Relaxed structures: Fm-3m Na2S(111) on I41/a SrAu2O4(100)

7 cells of Na2S(111) on 2 of SrAu2O4(100), with [2-31] along [011]; the film is strained by +1.9% and −2.8% in the plane and +0.4% along its normal. The learned potential PET-MAD placed the film on the substrate, for up to three pairs of terminations. DFT then relaxed up to 6 Å on each side of the interface, with the rest of the substrate held and the rest of the film rigid, and the same atoms of each slab alone.

The interface (48 Au, 70 Na, 96 O, 35 S and 24 Sr atoms), relaxed in r2SCAN+rVV10:
273
Lattice="6.1756 10.201 0 -6.1756 10.201 0 0 0 50.4" pbc="T T F"
O 0.913 8 6.701
O 0.914 18.201 6.701
Au -0.141 6.366 6.938
Au -0.141 16.567 6.938
O -0.865 4.56 7.146
O -0.865 14.761 7.146
O -1.848 7.287 7.352
O 4.328 7.287 7.352
O -4.927 10.722 7.69
O 1.248 10.722 7.69
Sr -0.062 2.442 8.309
Au -4.626 8.918 8.348
Au 1.55 8.918 8.348
Sr -0.062 12.643 8.309
Sr -2.92 5.217 8.395
Au -1.593 8.946 8.388
Au 4.583 8.946 8.388
Sr -2.92 15.418 8.395
O 1.825 7.109 9.256
O -1.428 10.72 9.272
O 4.748 10.72 9.272
O 1.825 17.31 9.256
O 0.998 4.581 9.644
O 0.998 14.782 9.644
O -2.19 13.258 9.663
O 3.986 13.258 9.663
Au 0.085 6.352 9.892
Au -3.157 11.492 9.867
Au 3.018 11.492 9.867
Au 0.084 16.553 9.892
O -0.835 8.123 10.139
O -4.013 9.704 10.109
O 2.163 9.704 10.109
O -0.835 18.324 10.139
O -1.69 5.605 10.519
O -4.898 12.273 10.494
O 1.278 12.273 10.494
O -1.69 15.806 10.519
Sr 0 0.019 11.409
Au -1.536 3.819 11.418
Au 1.546 3.822 11.418
Sr -3.09 7.666 11.435
Sr 3.086 7.666 11.435
Sr 0 10.22 11.409
Au -1.536 14.02 11.418
Au 1.546 14.023 11.418
O 1.748 5.599 12.346
O -1.34 12.253 12.346
O 4.836 12.253 12.346
O 1.748 15.8 12.346
O 0.922 8.149 12.764
O -2.166 9.703 12.764
O 4.01 9.703 12.764
O 0.922 18.35 12.764
Au 0 6.376 12.968
Au -3.088 11.476 12.968
Au 3.088 11.476 12.968
Au 0 16.577 12.968
O -0.922 4.602 13.172
O -4.01 13.25 13.172
O 2.166 13.25 13.172
O -0.922 14.803 13.172
O -1.748 7.152 13.59
O -4.836 10.699 13.59
O 1.34 10.699 13.59
O -1.748 17.353 13.59
Sr 0 2.55 14.512
Sr -3.088 5.101 14.512
Sr 3.088 5.101 14.512
Au -4.632 8.926 14.512
Au -1.544 8.926 14.512
Au 1.544 8.926 14.512
Au 4.632 8.926 14.512
Sr 0 12.751 14.512
O 1.748 7.152 15.434
O -1.34 10.699 15.434
O 4.836 10.699 15.434
O 1.748 17.353 15.434
O 0.922 4.602 15.852
O -2.166 13.25 15.852
O 4.01 13.25 15.852
O 0.922 14.803 15.852
Au 0 6.376 16.056
Au -3.088 11.476 16.056
Au 3.088 11.476 16.056
Au 0 16.577 16.056
O -0.922 8.149 16.26
O -4.01 9.703 16.26
O 2.166 9.703 16.26
O -0.922 18.35 16.26
O -1.748 5.599 16.678
O -4.836 12.253 16.678
O 1.34 12.253 16.678
O -1.748 15.8 16.678
Sr 0 0 17.6
Au -1.544 3.825 17.6
Au 1.544 3.825 17.6
Sr -3.088 7.651 17.6
Sr 3.088 7.651 17.6
Sr 0 10.201 17.6
Au -1.544 14.026 17.6
Au 1.544 14.026 17.6
O 1.748 5.599 18.522
O -1.34 12.253 18.522
O 4.836 12.253 18.522
O 1.748 15.8 18.522
O 0.922 8.149 18.94
O -2.166 9.703 18.94
O 4.01 9.703 18.94
O 0.922 18.35 18.94
Au 0 6.376 19.144
Au -3.088 11.476 19.144
Au 3.088 11.476 19.144
Au 0 16.577 19.144
O -0.922 4.602 19.348
O -4.01 13.25 19.348
O 2.166 13.25 19.348
O -0.922 14.803 19.348
O -1.746 7.146 19.749
O -4.842 10.704 19.755
O 1.343 10.695 19.765
O -1.739 17.358 19.765
Sr 0.009 2.569 20.698
Sr -3.087 5.121 20.681
Sr 3.095 5.116 20.695
Au -4.647 8.932 20.681
Au -1.561 8.914 20.665
Au 1.549 8.92 20.685
Au 4.629 8.926 20.688
Sr -0.004 12.766 20.665
O -1.396 10.697 21.549
O 1.788 7.168 21.621
O 4.792 10.71 21.589
O 1.763 17.373 21.6
O -2.261 13.221 21.911
O 3.891 13.23 21.954
O 0.96 14.831 22.022
O 0.977 4.643 22.082
Au -3.153 11.461 22.201
Au 0.044 6.401 22.253
Au 3.034 11.443 22.252
Au 0.038 16.583 22.254
O -0.945 8.137 22.415
O -4.07 9.69 22.439
O -0.913 18.348 22.444
O 2.136 9.659 22.456
O 1.272 12.194 22.809
O -1.699 5.662 22.865
O -4.856 12.262 22.855
O -1.659 15.782 22.913
Sr -0.155 10.165 23.606
Au -1.416 3.837 23.652
Sr -3.102 7.575 23.731
Sr 3.174 7.558 23.746
Sr 6.056 10.292 23.729
Au -1.491 13.936 23.713
Au 1.604 3.831 23.836
Au 1.442 13.978 23.771
O -1.146 2.136 24.516
O -1.377 12.117 24.494
O 1.885 5.622 24.673
O 1.579 15.741 24.684
O -2.124 9.497 24.98
O 3.967 9.62 25.001
Au -3.071 11.242 25.272
Au 3.087 11.37 25.3
O 1.794 12.897 25.406
O -3.936 13.085 25.506
Na 0.256 6.315 26.142
Na 0.597 17.297 26.219
Na -0.051 11.725 26.254
Na 0.107 2.44 26.405
S -4.777 10.091 26.373
Na -2.93 15.007 26.474
Na 1.642 14.53 26.744
Na 2.911 9.094 26.932
Na -2.339 8.747 27.173
S 0.352 8.95 27.479
S 3.549 11.721 27.656
S -1.717 17.372 27.76
S 0.827 4.48 28.039
S -3.497 6.395 27.964
S -0.77 13.475 28.012
Na 5.504 9.699 28.343
Na -3.372 12.875 28.551
Na -1.768 4.335 28.65
Na 1.859 6.865 28.801
Na 0.978 11.372 28.823
Na 0.116 15.83 28.962
Na -0.103 8.819 30.394
Na 4.416 7.426 30.586
Na 3.606 11.786 30.595
Na 0.893 4.471 30.701
Na -3.443 6.112 30.652
Na -4.297 10.258 30.688
Na -0.846 13.287 30.704
S 5.398 9.872 31.4
S -1.753 4.026 31.547
S 0.951 11.294 31.549
S -3.48 12.732 31.518
S 1.8 6.962 31.575
S -2.575 8.442 31.653
S 0.048 15.722 31.659
Na 0.07 2.105 32.511
Na -0.812 6.477 32.511
Na 2.717 9.392 32.511
Na -1.694 10.849 32.511
Na 1.835 13.763 32.511
Na -2.576 15.221 32.511
Na 0.953 18.135 32.511
Na -1.723 4.028 34.375
Na 1.806 6.943 34.375
Na -2.605 8.4 34.375
Na 5.335 9.857 34.375
Na 0.924 11.315 34.375
Na -3.487 12.772 34.375
Na 0.042 15.686 34.375
S 0.055 2.094 35.321
S -0.827 6.466 35.321
S 2.702 9.38 35.321
S -1.709 10.838 35.321
S 1.82 13.752 35.321
S -2.591 15.21 35.321
S 0.937 18.124 35.321
Na 0.953 4.534 36.265
Na -3.458 5.991 36.265
Na 4.481 7.449 36.265
Na 0.07 8.906 36.265
Na -4.341 10.363 36.265
Na 3.599 11.82 36.265
Na -0.812 13.278 36.265
Na 0.042 2.085 38.129
Na -0.841 6.457 38.129
Na 2.688 9.371 38.129
Na -1.723 10.829 38.129
Na 1.806 13.743 38.129
Na -2.605 15.201 38.129
Na 0.924 18.115 38.129
S 0.937 4.523 39.075
S -3.474 5.98 39.075
S 4.466 7.437 39.075
S 0.055 8.895 39.075
S -4.356 10.352 39.075
S 3.584 11.809 39.075
S -0.827 13.267 39.075
Na -1.699 4.052 40.014
Na 1.83 6.967 40.014
Na -2.581 8.424 40.014
Na 5.359 9.881 40.014
Na 0.948 11.338 40.014
Na -3.463 12.796 40.014
Na 0.066 15.71 40.014
Na 0.931 4.507 41.861
Na -3.48 5.964 41.861
Na 4.46 7.421 41.861
Na 0.048 8.879 41.861
Na -4.363 10.336 41.861
Na 3.577 11.793 41.861
Na -0.834 13.25 41.861
S -1.708 4.032 42.848
S 1.821 6.947 42.848
S -2.591 8.404 42.848
S 5.349 9.862 42.848
S 0.938 11.319 42.848
S -3.473 12.776 42.848
S 0.056 15.691 42.848
Na 0.065 2.1 43.713
Na -0.817 6.472 43.713
Na 2.712 9.387 43.713
Na -1.699 10.844 43.713
Na 1.829 13.759 43.713
Na -2.582 15.216 43.713
Na 0.947 18.131 43.713

The strained slab of Fm-3m Na2S(111) alone (70 Na and 35 S atoms), relaxed in r2SCAN+rVV10:
105
Lattice="6.1756 10.201 0 -6.1756 10.201 0 0 0 30.24" pbc="T T F"
Na 0.036 2.08 6.743
Na -0.845 6.455 6.743
Na 2.688 9.37 6.744
Na -1.725 10.826 6.747
Na 1.805 13.739 6.746
Na -2.607 15.197 6.742
Na 0.92 18.114 6.744
S 0.933 4.521 7.6
S -3.479 5.98 7.605
S 4.461 7.437 7.603
S 0.05 8.894 7.605
S -4.362 10.351 7.607
S 3.579 11.808 7.61
S -0.831 13.266 7.603
Na -1.704 4.043 8.585
Na 1.827 6.956 8.584
Na -2.588 8.416 8.585
Na 5.354 9.871 8.584
Na 0.946 11.33 8.584
Na -3.468 12.785 8.585
Na 0.062 15.702 8.585
Na 0.904 4.513 10.416
Na -3.506 5.969 10.421
Na 4.433 7.425 10.417
Na 0.022 8.882 10.42
Na -4.388 10.341 10.423
Na 3.551 11.796 10.426
Na -0.859 13.256 10.42
S -1.724 4.038 11.367
S 1.807 6.952 11.366
S -2.606 8.409 11.368
S 5.335 9.866 11.369
S 0.922 11.323 11.368
S -3.488 12.782 11.366
S 0.041 15.695 11.366
Na 0.057 2.105 12.296
Na -0.825 6.477 12.296
Na 2.704 9.392 12.296
Na -1.708 10.849 12.296
Na 1.821 13.764 12.296
Na -2.59 15.221 12.296
Na 0.939 18.136 12.296
Na -1.736 4.029 14.16
Na 1.793 6.943 14.16
Na -2.619 8.4 14.16
Na 5.322 9.858 14.16
Na 0.91 11.315 14.16
Na -3.501 12.772 14.16
Na 0.028 15.687 14.16
S 0.042 2.094 15.106
S -0.841 6.466 15.106
S 2.688 9.381 15.106
S -1.723 10.838 15.106
S 1.806 13.753 15.106
S -2.605 15.21 15.106
S 0.924 18.124 15.106
Na 0.939 4.534 16.05
Na -3.472 5.992 16.05
Na 4.468 7.449 16.05
Na 0.057 8.906 16.05
Na -4.354 10.363 16.05
Na 3.586 11.821 16.05
Na -0.825 13.278 16.05
Na 0.028 2.085 17.914
Na -0.854 6.457 17.914
Na 2.675 9.372 17.914
Na -1.736 10.829 17.914
Na 1.793 13.744 17.914
Na -2.619 15.201 17.914
Na 0.91 18.116 17.914
S 0.924 4.523 18.86
S -3.487 5.98 18.86
S 4.453 7.438 18.86
S 0.042 8.895 18.86
S -4.37 10.352 18.86
S 3.571 11.81 18.86
S -0.841 13.267 18.86
Na -1.712 4.052 19.8
Na 1.816 6.967 19.8
Na -2.595 8.424 19.8
Na 5.345 9.882 19.8
Na 0.934 11.339 19.8
Na -3.477 12.796 19.8
Na 0.052 15.711 19.8
Na 0.917 4.507 21.646
Na -3.494 5.964 21.646
Na 4.446 7.422 21.646
Na 0.035 8.879 21.646
Na -4.376 10.336 21.646
Na 3.564 11.793 21.646
Na -0.847 13.251 21.646
S -1.722 4.033 22.633
S 1.807 6.947 22.633
S -2.604 8.405 22.633
S 5.336 9.862 22.633
S 0.925 11.319 22.633
S -3.486 12.777 22.633
S 0.042 15.691 22.633
Na 0.052 2.101 23.498
Na -0.831 6.473 23.498
Na 2.698 9.387 23.498
Na -1.713 10.845 23.498
Na 1.816 13.759 23.498
Na -2.595 15.216 23.498
Na 0.934 18.131 23.498
